Relaxed structures from a DFT study of these cases:
- an O vacancy with added 2 H near the interface of nitrided SiO2 on the polar faces of 4H-SiC
- an O vacancy near the interface of nitrided SiO2 on the polar faces of 4H-SiC

They can include metastable forms and reference structures, such as a clean host or a free molecule. Learned potentials proposed many of the starting structures, and made any amorphous part.

A periodic cell (C83H5N13O61Si122, charge +1, net moment 1 μB), relaxed in r2SCAN:
284
Lattice="11.0972 0 0 -0.4268 11.089 0 -0.4669 -0.38 26.8402" pbc="T T T"
C 7.986 0.706 0.546
C 2.027 2.063 0.716
C 3.286 7.293 0.694
C 0.209 7.951 0.686
C 10.13 2.943 0.799
C 6.341 6.519 0.755
N 5.005 1.382 0.927
C 1.216 5.061 0.868
N 8.374 8.79 0.89
N 5.405 9.571 0.869
N 2.449 10.254 0.945
N 10.543 10.975 0.901
N 7.095 3.612 0.975
N 4.193 4.288 0.977
N 9.25 5.827 1.01
Si 9.728 1.14 1.306
Si 6.68 1.906 1.349
Si 5.027 7.857 1.276
Si 1.993 8.555 1.33
Si 10.046 9.292 1.292
Si 7.103 10.013 1.251
Si 1.576 0.329 1.358
Si 3.756 2.592 1.36
Si 0.764 3.335 1.424
Si 8.777 4.139 1.428
Si 5.842 4.781 1.434
Si 2.944 5.519 1.425
Si 8.049 7.08 1.401
Si 4.138 10.762 1.359
Si -0.158 6.253 1.464
C 9.682 1.138 3.216
C 6.708 1.861 3.245
C 4.992 7.777 3.198
C 1.991 8.502 3.232
C 10.125 9.243 3.213
C 7.128 10.033 3.186
C 1.577 0.383 3.253
C 3.711 2.595 3.262
C 0.745 3.338 3.296
C 8.83 4.091 3.3
C 5.854 4.832 3.305
C 2.881 5.568 3.297
C -0.12 6.291 3.319
C 7.979 7.061 3.28
C 4.14 10.738 3.251
Si 8.836 10.491 3.842
Si 6.275 0.144 3.875
Si 3.286 0.873 3.889
Si 0.298 1.608 3.882
Si 8.405 2.357 3.886
Si 5.424 3.093 3.897
Si 2.452 3.833 3.91
Si 10.546 4.565 3.919
Si 7.556 5.332 3.918
Si 4.582 6.068 3.902
Si 1.59 6.791 3.904
Si 9.689 7.543 3.902
Si 6.698 8.302 3.855
Si 3.709 9.01 3.859
Si 0.721 9.744 3.871
C 6.273 0.142 5.781
C 3.287 0.878 5.791
C 0.297 1.612 5.783
C 8.409 2.355 5.786
C 5.428 3.097 5.793
C 2.445 3.839 5.802
C 10.546 4.574 5.805
C 7.556 5.328 5.804
C 4.578 6.068 5.795
C 1.586 6.796 5.799
C 9.687 7.542 5.794
C 6.693 8.287 5.768
C 3.709 9.009 5.772
C 0.725 9.744 5.777
C 8.834 10.485 5.756
Si 1.579 0.378 6.395
Si 9.686 1.115 6.389
Si 6.704 1.862 6.411
Si 3.723 2.603 6.408
Si 0.733 3.34 6.401
Si 8.83 4.087 6.401
Si 5.849 4.829 6.415
Si 2.873 5.569 6.41
Si -0.128 6.31 6.403
Si 7.976 7.056 6.41
Si 4.993 7.79 6.41
Si 2.007 8.52 6.415
Si 10.115 9.265 6.405
Si 7.126 10.003 6.4
Si 4.14 10.733 6.407
C 1.581 0.376 8.292
C 9.686 1.111 8.28
C 6.703 1.866 8.306
C 3.727 2.609 8.302
C 0.731 3.344 8.298
C 8.825 4.093 8.284
C 5.845 4.827 8.309
C 2.874 5.568 8.3
C -0.133 6.316 8.29
C 7.978 7.052 8.306
C 4.99 7.783 8.307
C 2.004 8.519 8.318
C 10.117 9.268 8.305
C 7.124 10.001 8.3
C 4.137 10.733 8.31
Si -0.122 -0.1 8.936
Si 7.981 0.634 8.932
Si 4.997 1.369 8.939
Si 2.027 2.091 8.886
Si 10.088 2.843 8.86
Si 7.124 3.595 8.931
Si 4.145 4.335 8.946
Si 1.16 5.103 8.882
Si 9.263 5.816 8.92
Si 6.269 6.553 8.937
Si 3.286 7.289 8.95
Si 0.291 8.034 8.944
Si 8.409 8.779 8.933
Si 5.418 9.5 8.941
Si 2.43 10.241 8.95
C 10.084 2.842 10.734
C -0.113 -0.088 10.85
C 7.985 0.638 10.836
C 4.993 1.371 10.839
C 2.037 2.083 10.785
C 7.132 3.599 10.829
C 1.16 5.111 10.77
C 9.27 5.812 10.822
C 6.273 6.55 10.836
C 8.413 8.786 10.83
C 5.411 9.489 10.844
C 4.146 4.336 10.859
C 3.276 7.278 10.859
C 0.279 8.03 10.856
C 2.422 10.235 10.863
Si 0.715 3.352 11.117
Si 9.698 1.142 11.45
Si 8.851 4.081 11.419
Si 7.988 7.056 11.427
Si 1.589 0.387 11.508
Si 6.701 1.875 11.454
Si 3.72 2.61 11.469
Si 5.867 4.829 11.479
Si 2.853 5.553 11.489
Si -0.13 6.3 11.475
Si 4.983 7.756 11.489
Si 1.984 8.502 11.489
Si 10.113 9.287 11.479
Si 7.116 10.001 11.453
Si 4.138 10.729 11.463
C 0.757 3.315 12.903
C 6.689 1.878 13.332
C 8.9 4.063 13.321
C 8.002 7.06 13.291
C 7.109 10.005 13.339
C 4.137 10.715 13.346
C 9.721 1.172 13.364
C 3.707 2.614 13.379
C 5.912 4.832 13.395
C 2.831 5.512 13.428
C -0.124 6.269 13.434
C 4.964 7.722 13.412
C 1.969 8.487 13.375
C 10.111 9.322 13.388
C 1.604 0.409 13.5
Si -0.419 4.436 13.847
Si 6.261 0.152 13.949
Si 0.355 1.784 13.887
Si 2.27 3.751 13.874
Si 7.666 5.34 13.918
Si 3.685 8.989 13.934
Si 3.35 0.889 14.022
Si 8.402 2.373 13.964
Si 5.445 3.127 14.008
Si 9.669 7.599 13.961
Si 6.695 8.253 13.95
Si 8.791 10.554 13.962
Si 4.562 5.963 14.062
Si 1.574 6.743 14.094
Si 0.718 9.737 14.082
C 0.734 3.303 15.086
H 8.41 2.421 15.443
H 6.711 8.216 15.427
O 7.975 5.443 15.531
O 3.659 1.002 15.638
O 3.489 8.952 15.558
O 8.548 10.724 15.584
N 6.262 0.313 15.685
O 4.555 5.651 15.695
N 9.505 7.782 15.672
N 5.44 3.087 15.764
N 0.737 9.434 15.827
N 1.64 6.805 15.868
H 0.647 3.335 16.178
Si 5.101 1.448 16.313
Si 2.14 8.449 16.311
Si 8.996 6.322 16.437
Si 7.205 10.806 16.546
Si 5.041 4.482 16.744
O 10.376 5.447 16.687
Si -0.624 8.787 16.71
H 6.993 9.467 17.086
Si 0.62 6.267 17.191
O 6.138 5.188 17.714
O 0.027 7.692 17.728
O 7.811 0.775 17.759
O 3.941 3.909 17.825
O 8.233 6.773 17.755
O 2.597 8.434 17.836
O 9.746 9.699 17.836
O 4.929 1.497 17.924
Si 6.89 6.354 18.545
O 1.165 5.662 18.611
O 5.983 7.684 18.733
O 0.319 0.638 18.806
Si 4.021 2.576 18.765
O 2.537 1.984 18.972
Si 10.022 10.489 19.226
Si 7.616 0.403 19.327
Si 2.482 8.851 19.384
O 2.109 10.423 19.404
O 6.033 10.344 19.461
Si 1.743 0.737 19.581
O 9.031 -0.182 19.806
Si 5.548 8.82 19.812
O 7.455 5.793 19.939
Si 0.691 6.375 20.039
O 3.954 8.744 20.023
O 7.429 1.786 20.13
O 10.151 6.222 20.122
O 1.432 7.837 20.098
O 4.649 2.811 20.223
O -0.371 9.811 20.557
Si 8.819 5.535 20.777
O 8.95 3.912 20.919
O 1.41 0.87 21.174
O 6.222 8.394 21.21
Si 7.928 2.73 21.365
O 1.204 5.645 21.395
Si 5.138 2.626 21.752
Si 0.209 10.674 21.832
O 6.553 3.4 21.923
O 5.453 1.083 22.16
O 8.572 6.193 22.221
O 7.598 10.408 22.157
O 8.644 1.827 22.506
Si 6.607 9.199 22.544
O 10.523 0.037 22.777
O 3.983 3.124 22.751
O 1.265 9.906 22.794
Si 8.966 0.317 23.001
Si 1.3 5.78 23
O 5.31 9.82 23.271
O 2.352 6.923 23.443
Si 5.278 0.25 23.539
Si 7.731 6.626 23.511
O 7.34 8.182 23.519
O 1.832 4.373 23.559
O 6.4 5.715 23.665
O -0.096 6.129 23.729
O 3.714 0.237 23.859
Si 3.188 3.662 24.041
Si 2.039 10.361 24.153
O 8.609 0.007 24.569
O 4.592 7.32 24.704
O 6.13 0.884 24.787
O 4.205 4.68 24.783
Si 5.3 5.863 24.828
O 8.639 6.517 24.823
Si 2.995 7.528 24.788
O 2.58 9.064 24.928
O 1.508 0.129 25.127
O 2.654 2.534 25.073
Si 10.134 6.048 25.093
O -0.053 2.152 25.207
O 8.272 2.37 25.348
Si 7.596 0.871 25.509
O 9.998 4.467 25.466
Si 1.426 1.652 25.676
Si 9.738 2.91 25.817
O 2.523 6.707 26.119
O -0.283 7.146 26.119
O 6.135 5.86 26.209
H 0.794 4.686 26.618

A periodic cell (C83H5N13O61Si122), relaxed in r2SCAN:
284
Lattice="11.0972 0 0 -0.4268 11.089 0 -0.4669 -0.38 26.8402" pbc="T T T"
C 7.985 0.689 0.533
C 2.026 2.043 0.702
C 6.338 6.498 0.745
C 3.286 7.273 0.683
C 0.21 7.932 0.678
C 10.131 2.923 0.786
N 5.003 1.358 0.91
C 1.215 5.041 0.851
N 8.376 8.768 0.873
N 5.405 9.548 0.852
N 2.449 10.23 0.929
N 10.543 10.952 0.884
N 7.093 3.59 0.959
N 4.192 4.267 0.958
N 9.251 5.806 0.993
Si 7.104 9.989 1.239
Si 1.576 0.305 1.347
Si 9.73 1.117 1.295
Si 6.679 1.884 1.34
Si 3.757 2.57 1.349
Si 5.027 7.836 1.27
Si 1.994 8.533 1.325
Si 10.047 9.27 1.284
Si 4.138 10.739 1.349
Si 0.764 3.315 1.415
Si 8.776 4.118 1.419
Si 5.841 4.759 1.423
Si 2.943 5.498 1.413
Si 8.049 7.058 1.39
Si -0.158 6.232 1.455
C 1.579 0.357 3.236
C 9.684 1.112 3.198
C 6.708 1.835 3.229
C 3.712 2.571 3.243
C 4.993 7.754 3.186
C 1.992 8.476 3.221
C 10.127 9.217 3.198
C 7.129 10.006 3.169
C 4.141 10.712 3.236
C 0.746 3.314 3.28
C 8.831 4.067 3.284
C 5.854 4.808 3.289
C 2.881 5.545 3.279
C -0.12 6.267 3.305
C 7.98 7.037 3.265
Si 6.7 8.275 3.848
Si 8.838 10.463 3.83
Si 6.276 0.115 3.861
Si 3.287 0.849 3.878
Si 0.302 1.584 3.87
Si 8.407 2.331 3.871
Si 5.424 3.068 3.883
Si 2.455 3.81 3.897
Si 10.547 4.541 3.908
Si 7.556 5.308 3.906
Si 4.58 6.044 3.889
Si 1.589 6.765 3.899
Si 9.69 7.516 3.895
Si 3.709 8.985 3.853
Si 0.722 9.718 3.864
C 8.837 10.45 5.735
C 6.276 0.106 5.76
C 3.292 0.851 5.773
C 0.303 1.585 5.76
C 8.412 2.324 5.761
C 5.431 3.07 5.771
C 2.452 3.814 5.778
C 10.55 4.545 5.786
C 7.557 5.301 5.785
C 4.574 6.044 5.774
C 1.583 6.767 5.792
C 9.689 7.51 5.783
C 6.697 8.254 5.76
C 3.709 8.979 5.762
C 0.727 9.715 5.764
Si 1.584 0.351 6.387
Si 9.691 1.08 6.365
Si 6.705 1.828 6.385
Si 3.726 2.579 6.398
Si 0.743 3.315 6.386
Si 8.833 4.058 6.384
Si 5.846 4.806 6.393
Si 2.874 5.541 6.405
Si -0.132 6.276 6.408
Si 7.982 7.02 6.41
Si 4.994 7.76 6.405
Si 2.005 8.489 6.413
Si 10.118 9.231 6.399
Si 7.131 9.97 6.39
Si 4.141 10.703 6.395
C 9.695 1.068 8.238
C 1.589 0.349 8.272
C 6.701 1.825 8.267
C 3.73 2.584 8.281
C 0.748 3.32 8.259
C 8.825 4.051 8.254
C 5.839 4.809 8.272
C 2.875 5.541 8.288
C -0.14 6.275 8.293
C 7.988 7.01 8.311
C 4.994 7.754 8.299
C 2.001 8.486 8.315
C 10.122 9.228 8.296
C 7.133 9.964 8.288
C 4.138 10.699 8.292
Si 10.114 2.801 8.811
Si 7.992 0.605 8.904
Si 4.992 1.339 8.912
Si 2.029 2.068 8.89
Si 7.106 3.563 8.869
Si 4.147 4.311 8.936
Si 1.163 5.069 8.893
Si 9.264 5.753 8.944
Si 6.276 6.522 8.933
Si 3.289 7.259 8.947
Si 8.418 8.739 8.936
Si 5.423 9.473 8.931
Si 2.429 10.212 8.943
Si -0.537 10.952 8.913
Si 0.288 7.987 8.956
C 10.126 2.775 10.635
C 7.07 3.555 10.722
C -0.091 -0.137 10.816
C 7.999 0.619 10.807
C 4.975 1.336 10.805
C 2.034 2.074 10.769
C 1.166 5.085 10.764
C 6.285 6.526 10.835
C 8.425 8.739 10.835
C 5.422 9.469 10.833
C 4.154 4.322 10.851
C 9.258 5.705 10.883
C 3.284 7.257 10.856
C 0.272 7.973 10.874
C 2.422 10.209 10.856
Si 0.709 3.331 11.194
Si 8.801 3.878 11.35
Si 9.747 1.112 11.392
Si 6.673 1.852 11.388
Si 7.134 9.982 11.434
Si 4.14 10.707 11.449
Si 1.598 0.384 11.495
Si 3.713 2.594 11.452
Si 5.883 4.806 11.465
Si 2.851 5.531 11.488
Si -0.133 6.224 11.532
Si 8.003 6.997 11.458
Si 4.994 7.737 11.48
Si 1.983 8.476 11.486
Si 10.128 9.257 11.477
C 0.663 3.38 12.937
C 9.76 1.218 13.31
C 6.718 1.925 13.276
C 8.037 7.04 13.326
C 7.136 10.024 13.318
C 4.166 10.729 13.337
C 3.717 2.628 13.358
Si 8.501 2.617 13.403
C 5.961 4.839 13.4
C 2.845 5.513 13.432
C 4.987 7.727 13.401
C 1.986 8.495 13.374
C 10.127 9.351 13.388
C 1.618 0.435 13.486
C -0.126 6.254 13.503
Si 6.304 0.194 13.915
Si 0.389 1.854 13.92
Si 2.242 3.744 13.889
Si 6.716 8.275 13.944
Si 3.709 8.997 13.925
Si 8.806 10.622 13.935
Si 3.367 0.907 13.999
Si 5.463 3.144 13.986
Si 9.693 7.629 13.993
Si 7.653 5.387 14.143
Si 4.579 5.968 14.05
Si 1.58 6.747 14.094
Si 0.743 9.768 14.064
Si -0.315 4.407 14.162
C 8.947 4.018 14.492
C 0.906 3.301 15.266
H 6.693 8.316 15.416
O 3.681 1.02 15.62
H 8.861 3.821 15.565
O 3.516 8.933 15.553
O 8.57 10.83 15.56
N 6.288 0.359 15.657
O 4.574 5.673 15.692
O 7.649 5.872 15.72
N 9.477 7.93 15.702
N 5.471 3.116 15.759
N 0.784 9.48 15.82
N 1.609 6.824 15.877
Si 5.117 1.476 16.289
Si 2.158 8.455 16.304
H 1.003 3.24 16.351
Si 7.657 -0.224 16.516
Si 8.877 6.553 16.53
Si 5.059 4.513 16.744
O 10.229 5.59 16.711
Si -0.587 8.891 16.705
H 7.044 9.525 17.07
Si 0.544 6.327 17.177
O 7.806 0.824 17.75
O 0.026 7.778 17.733
O 3.95 3.923 17.814
O 6.115 5.225 17.772
O 2.624 8.427 17.834
O 9.805 9.829 17.82
O 4.934 1.51 17.905
O 8.191 6.971 17.908
O 1.085 5.692 18.59
Si 6.829 6.42 18.598
Si 4.026 2.587 18.742
O 5.853 7.704 18.776
O 0.241 0.783 18.904
O 2.536 2.01 18.96
Si 9.999 10.568 19.242
Si 7.582 0.426 19.305
O 1.994 10.443 19.299
Si 2.43 8.886 19.358
O 5.983 10.385 19.443
Si 1.717 0.788 19.58
O 8.974 -0.201 19.798
Si 5.472 8.879 19.828
O 7.396 5.833 19.987
Si 0.645 6.405 20.023
O 7.411 1.804 20.121
O 10.106 6.258 20.125
O 1.394 7.864 20.087
O 3.878 8.86 20.068
O 4.646 2.803 20.21
O -0.39 9.87 20.562
Si 8.782 5.559 20.778
O 8.92 3.933 20.898
O 1.476 0.875 21.195
O 6.169 8.447 21.214
Si 7.909 2.745 21.354
O 1.17 5.669 21.374
Si 5.125 2.621 21.739
Si 0.218 10.705 21.838
O 6.534 3.405 21.923
O 5.447 1.081 22.159
O 8.575 6.186 22.241
O 7.613 10.409 22.162
O 8.63 1.842 22.492
Si 6.604 9.216 22.551
O 3.962 3.113 22.731
O 10.533 0.094 22.775
O 1.25 9.902 22.797
Si 8.968 0.339 22.996
Si 1.279 5.786 22.979
O 5.326 9.838 23.307
O 2.336 6.921 23.43
Si 5.274 0.264 23.548
O 1.816 4.373 23.522
Si 7.722 6.623 23.519
O 7.333 8.178 23.507
O 6.394 5.708 23.658
O -0.111 6.129 23.719
O 3.708 0.236 23.856
Si 3.166 3.659 24.017
Si 2.035 10.355 24.149
O 8.605 0.019 24.559
O 4.583 7.311 24.679
O 6.122 0.91 24.789
O 4.187 4.675 24.755
Si 5.286 5.853 24.815
O 8.628 6.518 24.833
Si 2.987 7.519 24.776
O 2.581 9.057 24.917
O 1.503 0.12 25.12
O 2.633 2.534 25.051
Si 10.126 6.041 25.089
O -0.06 2.143 25.193
O 8.266 2.373 25.34
O 9.995 4.457 25.447
Si 7.592 0.875 25.509
Si 1.418 1.643 25.669
Si 9.736 2.903 25.81
O 2.523 6.695 26.105
O -0.279 7.133 26.108
O 6.119 5.845 26.194
H 0.792 4.667 26.602

A periodic cell (C83H5N13O61Si122, charge +2), relaxed in r2SCAN:
284
Lattice="11.0972 0 0 -0.4268 11.089 0 -0.4669 -0.38 26.8402" pbc="T T T"
C 7.987 0.698 0.54
C 2.029 2.055 0.708
C 6.344 6.511 0.747
C 3.288 7.285 0.685
C 0.212 7.943 0.678
C 10.132 2.935 0.791
N 5.007 1.376 0.921
C 1.218 5.054 0.862
N 8.377 8.783 0.884
N 5.407 9.564 0.862
N 2.451 10.247 0.938
N 10.545 10.968 0.895
N 7.098 3.605 0.97
N 4.196 4.282 0.971
N 9.253 5.82 1.005
Si 7.106 10.006 1.24
Si 1.578 0.323 1.348
Si 9.73 1.133 1.297
Si 6.683 1.9 1.339
Si 5.03 7.85 1.264
Si 1.995 8.548 1.319
Si 10.048 9.285 1.282
Si 4.14 10.756 1.348
Si 3.758 2.586 1.35
Si 0.766 3.327 1.416
Si 8.78 4.132 1.419
Si 5.844 4.774 1.426
Si 2.947 5.512 1.415
Si 8.052 7.072 1.392
Si -0.156 6.245 1.455
C 1.578 0.378 3.247
C 9.685 1.132 3.211
C 6.71 1.855 3.239
C 4.994 7.77 3.19
C 1.992 8.495 3.224
C 10.127 9.237 3.208
C 7.131 10.027 3.179
C 4.142 10.732 3.243
C 3.712 2.59 3.256
C 0.746 3.331 3.292
C 8.834 4.085 3.296
C 5.857 4.825 3.301
C 2.882 5.561 3.291
C -0.118 6.284 3.314
C 7.982 7.054 3.275
Si 6.7 8.296 3.841
Si 3.711 9.004 3.844
Si 8.838 10.487 3.832
Si 6.277 0.138 3.86
Si 3.286 0.868 3.878
Si 0.3 1.603 3.875
Si 8.408 2.351 3.876
Si 5.424 3.086 3.887
Si 2.453 3.826 3.903
Si 10.548 4.558 3.912
Si 7.559 5.324 3.909
Si 4.582 6.061 3.891
Si 1.592 6.784 3.893
Si 9.693 7.536 3.892
Si 0.723 9.739 3.86
C 6.275 0.137 5.77
C 3.288 0.873 5.785
C 0.3 1.609 5.782
C 8.412 2.35 5.781
C 5.426 3.09 5.788
C 2.445 3.833 5.8
C 10.55 4.567 5.806
C 7.56 5.32 5.802
C 4.575 6.061 5.79
C 1.588 6.79 5.793
C 9.692 7.535 5.791
C 6.695 8.282 5.76
C 3.712 9.003 5.76
C 0.728 9.742 5.771
C 8.837 10.484 5.753
Si 1.582 0.376 6.389
Si 9.69 1.115 6.384
Si 6.705 1.856 6.392
Si 3.721 2.597 6.402
Si 0.735 3.334 6.4
Si 8.836 4.078 6.396
Si 5.849 4.822 6.397
Si 2.869 5.562 6.403
Si -0.122 6.301 6.397
Si 7.978 7.051 6.391
Si 4.993 7.784 6.392
Si 2.01 8.515 6.394
Si 10.118 9.261 6.388
Si 7.128 10 6.382
Si 4.142 10.728 6.386
C 1.584 0.379 8.295
C 9.691 1.118 8.289
C 6.704 1.86 8.293
C 3.721 2.601 8.306
C 0.735 3.338 8.306
C 8.834 4.082 8.295
C 5.844 4.823 8.296
C 2.864 5.56 8.306
C -0.125 6.305 8.298
C 7.976 7.05 8.295
C 4.989 7.779 8.295
C 2.007 8.515 8.303
C 10.117 9.267 8.293
C 7.126 10 8.29
C 4.141 10.727 8.294
Si -0.12 -0.102 8.918
Si 7.985 0.632 8.915
Si 4.999 1.362 8.912
Si 2.018 2.096 8.91
Si 10.114 2.843 8.888
Si 7.119 3.589 8.901
Si 4.143 4.33 8.926
Si 1.158 5.075 8.906
Si 9.261 5.816 8.895
Si 6.267 6.549 8.914
Si 3.285 7.283 8.929
Si 0.294 8.035 8.912
Si 8.409 8.778 8.911
Si 5.419 9.496 8.919
Si 2.435 10.236 8.922
C -0.114 -0.087 10.838
C 7.988 0.64 10.831
C 5.001 1.36 10.815
C 2.024 2.091 10.832
C 10.117 2.851 10.796
C 7.114 3.594 10.806
C 4.143 4.333 10.845
C 1.151 5.076 10.83
C 9.261 5.82 10.803
C 6.266 6.549 10.82
C 3.273 7.273 10.848
C 0.282 8.047 10.832
C 8.41 8.789 10.814
C 5.412 9.485 10.829
C 2.431 10.226 10.838
Si 0.74 3.327 11.326
Si 9.697 1.136 11.437
Si 6.699 1.87 11.433
Si 3.739 2.597 11.427
Si 8.82 4.084 11.351
Si -0.134 6.33 11.402
Si 7.973 7.065 11.403
Si 7.113 10.001 11.434
Si 4.142 10.723 11.437
Si 1.599 0.362 11.469
Si 5.855 4.833 11.454
Si 2.859 5.554 11.472
Si 4.98 7.757 11.469
Si 1.989 8.502 11.463
Si 10.103 9.294 11.456
C 0.656 3.415 13.249
C 6.694 1.882 13.317
C 3.743 2.592 13.32
C 8.799 4.094 13.272
C 7.974 7.081 13.271
C 7.096 10.012 13.324
C 4.138 10.715 13.324
C 1.623 0.365 13.435
C 9.707 1.17 13.375
C 5.881 4.843 13.378
C 2.836 5.526 13.429
C -0.156 6.371 13.395
C 4.953 7.73 13.399
C 1.966 8.48 13.352
C 10.091 9.345 13.37
Si 10.466 4.657 13.559
Si 6.255 0.155 13.94
Si 0.346 1.61 13.884
Si 2.444 3.765 13.864
Si 7.598 5.381 13.901
Si 9.618 7.653 13.945
Si 6.673 8.271 13.939
Si 3.679 8.996 13.92
Si 3.357 0.878 13.996
Si 8.389 2.382 13.958
Si 5.46 3.13 13.995
Si 8.763 10.548 13.963
Si 4.565 5.987 14.066
Si 1.574 6.757 14.084
Si 0.708 9.71 14.059
C 1.058 3.014 14.884
H 8.416 2.476 15.433
H 6.695 8.225 15.415
O 7.969 5.437 15.498
O 3.476 8.966 15.54
O 3.652 1.007 15.607
H 0.464 3.575 15.611
O 8.532 10.727 15.579
N 6.255 0.32 15.672
N 5.426 3.091 15.743
O 4.553 5.656 15.691
N 9.481 7.78 15.653
N 1.644 6.806 15.845
N 0.718 9.423 15.801
Si 5.09 1.45 16.301
Si 2.131 8.459 16.298
Si 9.012 6.295 16.402
O 10.419 5.409 16.558
Si 7.187 10.804 16.55
Si 5.043 4.484 16.745
Si 10.454 8.777 16.699
H 6.973 9.458 17.07
Si 0.627 6.249 17.166
O 6.154 5.182 17.693
O -0.006 7.654 17.691
O 7.801 0.772 17.756
O 3.943 3.907 17.817
O 8.291 6.694 17.753
O 2.563 8.448 17.819
O 9.739 9.683 17.826
O 4.921 1.497 17.906
Si 6.924 6.328 18.542
O 1.153 5.641 18.583
O 6.048 7.68 18.705
O 0.354 0.597 18.774
Si 4.023 2.574 18.769
O 2.544 1.974 18.973
Si 10.036 10.474 19.219
Si 7.623 0.398 19.332
Si 2.494 8.838 19.382
O 6.048 10.329 19.45
O 2.149 10.414 19.437
Si 1.758 0.72 19.585
O 9.049 -0.175 19.789
Si 5.576 8.799 19.795
O 7.465 5.762 19.936
Si 0.694 6.353 20.032
O 3.98 8.689 19.972
O 7.436 1.781 20.127
O 10.157 6.2 20.109
O 1.436 7.815 20.069
O 4.666 2.812 20.214
O -0.361 9.793 20.545
Si 8.829 5.517 20.784
O 8.964 3.896 20.927
O 1.392 0.863 21.166
O 6.233 8.375 21.198
Si 7.936 2.717 21.372
O 1.214 5.631 21.383
Si 5.146 2.62 21.751
Si 0.209 10.657 21.83
O 6.562 3.392 21.923
O 5.456 1.075 22.148
O 7.598 10.396 22.139
O 8.579 6.194 22.215
O 8.651 1.807 22.504
Si 6.609 9.186 22.534
O 3.985 3.116 22.74
O 10.521 0.007 22.773
O 1.275 9.894 22.782
Si 8.966 0.296 22.998
Si 1.306 5.769 22.994
O 5.307 9.809 23.249
O 2.357 6.914 23.433
Si 5.28 0.239 23.527
Si 7.735 6.62 23.508
O 7.342 8.175 23.514
O 1.837 4.362 23.551
O 6.407 5.705 23.658
O -0.092 6.118 23.718
O 3.716 0.229 23.846
Si 3.193 3.652 24.035
Si 2.044 10.35 24.145
O 8.605 -0.015 24.562
O 4.597 7.309 24.697
O 6.132 0.869 24.776
O 4.211 4.668 24.776
Si 5.305 5.853 24.821
O 8.645 6.511 24.818
Si 3 7.518 24.78
O 2.586 9.055 24.92
O 1.512 0.118 25.118
O 2.659 2.523 25.066
Si 10.14 6.038 25.085
O -0.05 2.142 25.199
O 8.276 2.355 25.339
Si 7.597 0.858 25.5
O 10.001 4.457 25.458
Si 1.429 1.642 25.666
Si 9.741 2.9 25.807
O 2.526 6.697 26.111
O -0.277 7.135 26.112
O 6.14 5.85 26.202
H 0.795 4.677 26.612
